Relaxed structures from a DFT study of these cases:
- a Si dangling bond (backed by one Ge, one O and one Si) with added S near the interface of HfO2/SiO2 on Si0.75Ge0.25(001) strained to Si
- a Si dangling bond (backed by one Ge, one O and one Si) near the interface of HfO2/SiO2 on Si0.75Ge0.25(001) strained to Si

They can include metastable forms and reference structures, such as a clean host or a free molecule. Learned potentials proposed many of the starting structures, and made any amorphous part.

A periodic cell (Ge22H3Hf33O130SSi100, charge -1), relaxed in HSE06:
289
Lattice="10.8885 0 0 0 10.8885 0 1.0626 -0.3853 38.1647" pbc="T T T"
O 2.844 2.74 0.09
O 8.313 8.117 0.14
Si 4.044 3.839 0.241
Si 9.475 9.251 0.217
Si 1.597 1.724 0.34
Si 1.996 7.047 0.301
Si 4.065 9.372 0.291
Si 7.202 6.969 0.414
Si 7.492 1.782 0.507
Si 9.129 3.543 0.506
Si 0.241 8.119 1.51
Ge 2.824 0.035 1.556
Si 8.507 0.028 1.643
Si 5.67 2.754 1.625
Si 3.062 5.488 1.641
Ge 5.581 8.161 1.64
Ge 8.295 5.369 1.742
Ge 0.061 2.728 1.77
Si 4.291 1.352 2.948
Ge 1.552 4.188 2.996
Si 9.806 6.767 2.964
Si 1.514 9.499 2.98
Ge 7.014 9.592 2.977
Si 6.909 4.071 3.144
Si 4.33 6.78 3.116
Si 9.761 1.267 3.181
Ge 8.398 8.134 4.348
Si 5.607 0.018 4.376
Ge 2.925 2.713 4.358
Si 8.341 2.691 4.427
Si 0.193 5.48 4.43
Si 2.907 8.175 4.372
Si 5.643 5.449 4.521
Si 0.252 10.818 4.476
Si 6.97 1.343 5.748
Si 1.558 6.823 5.745
Si 1.583 1.342 5.805
Si 4.25 4.079 5.785
Si 9.73 4.072 5.778
Si 7.036 6.807 5.825
Si 4.281 9.525 5.768
Si 9.734 9.492 5.774
Ge 8.346 -0.022 7.13
Ge 5.604 2.687 7.14
Si 2.962 0.016 7.163
Si 0.205 2.709 7.155
Si 8.406 5.449 7.167
Ge 2.893 5.454 7.154
Ge 11.061 8.111 7.16
Si 5.651 8.172 7.163
Si 9.732 1.343 8.512
Si 1.538 4.075 8.548
Ge 6.993 4.092 8.528
Si 4.304 6.795 8.53
Ge 1.568 9.524 8.524
Si 4.287 1.342 8.588
Si 9.716 6.772 8.6
Si 7 9.513 8.561
Si 5.68 -0.003 9.938
Si 11.029 -0.043 9.875
Ge 8.353 2.671 9.934
Si 2.947 2.767 9.9
Si 5.616 5.442 9.915
Si 11.093 5.42 9.944
Si 8.353 8.164 9.939
Ge 2.958 8.144 9.953
Si 1.552 1.331 11.088
Si 9.698 4.08 11.266
Si 1.558 6.774 11.327
Si 6.954 6.808 11.252
Si 4.37 9.524 11.297
Si 9.7 9.524 11.344
Si 6.998 1.318 11.389
Si 4.308 4.102 11.351
Ge 2.939 0.064 12.508
Ge 11.05 2.584 12.483
Ge 8.314 5.464 12.637
Si 5.665 2.716 12.75
Si 2.971 5.502 12.708
Si 11.085 8.148 12.672
Si 8.338 -0.043 12.792
Ge 5.658 8.129 12.758
Ge 1.543 3.995 13.807
Si 1.632 9.545 13.889
Si 4.288 1.308 14.048
Si 9.723 6.801 14.027
Si 9.765 1.312 14.061
Si 7.002 4.101 14.131
Si 4.184 6.884 14.232
Ge 7.04 9.483 14.318
Si 10.994 5.235 15.143
Si 2.636 2.475 15.199
Si 0.539 0.153 15.287
Si 8.763 3.02 15.307
Si 5.849 5.748 15.424
Si 3.251 8.767 15.38
Si 5.063 10.395 15.356
Si 8.275 7.802 15.601
O 1.575 1.342 15.704
O 9.879 4.136 15.784
O 7.067 6.743 15.866
S 1.48 6.314 16.197
O 8.184 2.259 16.639
O 3.076 3.24 16.561
H 5.335 -0.034 16.749
O 11.179 10.26 16.713
O 5.176 5.36 16.855
O 2.61 8.897 16.914
O 8.922 8.052 17.1
Si 1.282 9.415 17.701
Si 2.591 3.386 18.088
O 6.465 3.511 18.126
Si 7.875 2.721 18.15
O 10.032 5.915 18.211
O 1.055 3.915 18.257
Si 5.316 4.635 18.269
Si 9.827 7.511 18.339
O 11.224 8.313 18.421
O 9.221 3.48 18.667
O 2.703 1.924 18.761
O 3.818 4.231 18.763
Si 10.514 4.486 18.799
O 1.881 10.312 18.913
O 7.516 1.465 19.085
O 5.933 5.571 19.45
Si 2.05 0.812 19.699
O 9.032 7.767 19.783
O 0.566 1.366 20.091
O 6.683 10.079 20.134
Si 7.549 0.553 20.396
O 10.728 4.706 20.385
O 9.138 0.269 20.639
O 2.918 0.618 21.049
Si 6.362 5.19 20.959
Si 10.393 1.062 21.233
O 7.805 4.552 21.274
Si 9.194 7.993 21.373
Hf 5.994 8.796 21.433
O 5.258 4.168 21.603
O 6.344 6.66 21.669
O 7.062 1.225 21.779
O 3.237 5.78 21.841
O 10.329 8.962 21.815
Hf 9.71 4.479 21.973
O 10.013 2.425 22.102
O 4.15 8.249 22.076
O 9.315 6.582 22.232
O 7.834 8.546 22.19
O 1.55 7.728 22.319
O 2.825 3.175 22.355
Si 3.871 4.387 22.361
O 11.06 0.302 22.505
Si 3.006 7.207 22.541
O 5.432 10.254 22.729
Hf 3.111 1.058 22.946
O 11.266 4.826 23.32
Hf 0.691 9.257 23.297
Hf 7.566 6.632 23.471
O 2.594 9.976 23.457
Hf 6.569 0.862 23.665
O 4.879 1.945 23.731
O 1.57 1.843 23.908
O 3.831 4.616 24.019
O 6.457 5.012 23.996
Hf 10.424 1.562 24.118
O 8.841 4.876 24.119
O 8.389 1.989 24.175
O 3.335 7.22 24.216
O 5.874 7.607 24.22
Hf 1.831 3.851 24.341
Hf 4.446 9.197 24.271
O 11.45 7.845 24.829
Hf 10.411 6.049 24.886
O 8.708 7.445 24.941
O 10.627 10.624 24.899
O 6.21 10.168 25.048
O 3.701 0.353 25.241
Hf 7.49 3.617 25.178
Hf 5.034 5.928 25.156
O 10.987 3.085 25.43
O 1.361 5.501 25.625
O 6.557 1.686 25.688
Hf 4.527 2.199 25.866
O 2.703 3.023 26.061
O 5.577 4.019 26.107
Hf 2.148 7.331 26.168
O 3.701 8.789 26.182
O 6.686 6.278 26.503
O 3.744 6.037 26.675
O 8.6 9.772 26.681
O 9.772 6.007 26.767
Hf 6.819 -0.234 26.903
Hf 8.29 7.585 26.937
Hf 10.52 10.433 26.947
O 1.448 0.781 27.021
O 1.274 9.13 27.037
O 7.976 3.759 27.077
Hf 3.015 10.481 27.068
O 9.92 1.46 27.204
Hf 0.929 2.719 27.316
O 4.684 0.91 27.515
O 6.491 8.837 27.721
Hf 6.5 4.921 28.06
O 1.934 6.911 28.231
O 9.966 7.94 28.182
O 7.252 1.143 28.341
O 10.376 3.918 28.364
Hf 8.864 2.502 28.539
O 2.228 3.794 28.483
O 4.896 3.688 28.641
Hf 3.368 5.477 28.652
O 8.016 6.175 28.712
Hf 9.947 5.863 28.901
O 5.206 6.404 29.01
O 2.766 9.721 29.036
O 10.614 10.333 29.031
Hf 0.823 8.514 29.136
Hf 5.586 1.883 29.36
O 0.914 1.872 29.523
Hf 5.759 8.341 29.547
O 7.288 3.463 29.572
O 5.398 10.491 29.816
O 3.721 1.51 30.059
O 11.055 6.937 30.271
O 9.259 1.869 30.428
Hf 2.351 2.974 30.359
O 2.887 5.108 30.538
O 7.37 8.217 30.531
Hf 10.885 0.486 30.74
Hf 3.602 10.369 30.684
O 9.534 4.642 30.919
O 0.893 9.355 31.045
O 4.407 8.484 31.057
O 5.847 2.49 31.406
Hf 7.922 3.234 31.558
O 1.939 0.839 31.761
O 1.058 3.682 31.823
Si 10.577 4.487 32.13
Si 7.707 8.405 32.096
O 3.505 3.384 32.22
O 7.067 4.918 32.241
Hf 11.154 7.86 32.3
O 9.874 0.092 32.435
O 2.391 7.21 32.419
O 9.165 7.843 32.353
O 7.461 9.948 32.478
Hf 2.51 5.183 32.615
Si 4.822 2.593 32.673
O 7.81 1.7 32.792
O 11.235 5.805 32.773
O 6.504 7.586 32.913
O 3.208 9.834 32.862
O 4.242 1.113 33.035
Si 8.407 0.242 33.084
Si 2.736 0.467 33.149
O 4.729 5.949 33.099
Hf 4.05 7.948 33.121
O 9.772 3.574 33.238
Si 6.376 5.936 33.249
O 5.421 3.301 34.013
O 11.178 8.704 34.095
O 1.911 0.773 34.463
O 2.442 5.19 34.573
O 8.261 0.053 34.705
O 7.184 5.836 34.66
Si 9.98 3.416 34.898
O 3.417 7.597 34.975
O 11.507 2.869 35.236
O 8.793 2.479 35.423
O 9.622 4.89 35.435
O 9.26 7.443 35.403
O 3.481 2.514 35.489
Si 5.106 2.771 35.54
Si 10.753 8.119 35.529
Si 1.951 1.938 35.6
Si 8.481 6.044 35.626
Si 2.442 6.435 35.6
Si 7.802 1.221 35.72
O 6.192 1.546 35.656
O 11.824 6.963 35.872
O 5.438 3.753 36.796
O 10.81 9.181 36.783
O 1.864 1.234 37.05
O 2.84 5.856 37.065
O 7.86 5.972 37.119
O 8.109 0.758 37.222
H 5.777 9.56 37.247
H 10.675 3.585 37.345
O 4.01 7.896 37.978
